Relaxed crystal structures

ZnPdF6 (R-3), relaxed in HSE06:
{"group": "R-3", "cell": {"a": 5.102, "c": 13.59}, "sites": [["Zn", "3a", 0, 0, 0], ["Pd", "3b", 0, 0, 0.5], ["F", "18f", 0.014, 0.3803, 0.2476]]}

ZnPtF6 (R-3), relaxed in HSE06:
{"group": "R-3", "cell": {"a": 5.133, "c": 13.721}, "sites": [["Zn", "3a", 0, 0, 0], ["Pt", "3b", 0, 0, 0.5], ["F", "18f", 0.0112, 0.3776, 0.2481]]}

La2ZnPtO6 (R-3), relaxed in HSE06:
{"group": "R-3", "cell": {"a": 5.696, "c": 13.302}, "sites": [["Zn", "3a", 0, 0, 0], ["Pt", "3b", 0, 0, 0.5], ["La", "6c", 0, 0, 0.2515], ["O", "18f", 0.0082, 0.4202, 0.2495]]}

Pb2ZnWO6 (R-3), relaxed in HSE06:
{"group": "R-3", "cell": {"a": 5.683, "c": 13.72}, "sites": [["Zn", "3a", 0, 0, 0], ["W", "3b", 0, 0, 0.5], ["Pb", "6c", 0, 0, 0.2518], ["O", "18f", 0.0203, 0.4603, 0.2472]]}

ZnHfO3 (R-3), relaxed in HSE06:
{"group": "R-3", "cell": {"a": 5.342, "c": 14.1}, "sites": [["Zn", "6c", 0, 0, 0.3624], ["Hf", "6c", 0, 0, 0.1464], ["O", "18f", 0.3057, 0.0068, 0.2474]]}

ZnPtO3 (R-3), relaxed in HSE06:
{"group": "R-3", "cell": {"a": 5.203, "c": 13.878}, "sites": [["Zn", "6c", 0, 0, 0.3709], ["Pt", "6c", 0, 0, 0.1598], ["O", "18f", 0.3137, 0.0144, 0.2459]]}

Tl2HgZnF6 (R-3), relaxed in HSE06:
{"group": "R-3", "cell": {"a": 6.16, "c": 14.972}, "sites": [["Zn", "3a", 0, 0, 0], ["Hg", "3b", 0, 0, 0.5], ["Tl", "6c", 0, 0, 0.2488], ["F", "18f", -0.0214, 0.4649, 0.2542]]}

Pb2ZnTeO6 (R-3), relaxed in HSE06:
{"group": "R-3", "cell": {"a": 5.7, "c": 13.748}, "sites": [["Zn", "3a", 0, 0, 0], ["Te", "3b", 0, 0, 0.5], ["Pb", "6c", 0, 0, 0.2533], ["O", "18f", 0.0207, 0.464, 0.2479]]}

Hg2ZnF6 (R-3), relaxed in HSE06:
{"group": "R-3", "cell": {"a": 5.932, "c": 13.677}, "sites": [["Zn", "3a", 0, 0, 0], ["Hg", "6c", 0, 0, 0.3019], ["F", "18f", -0.0209, 0.3539, 0.2609]]}
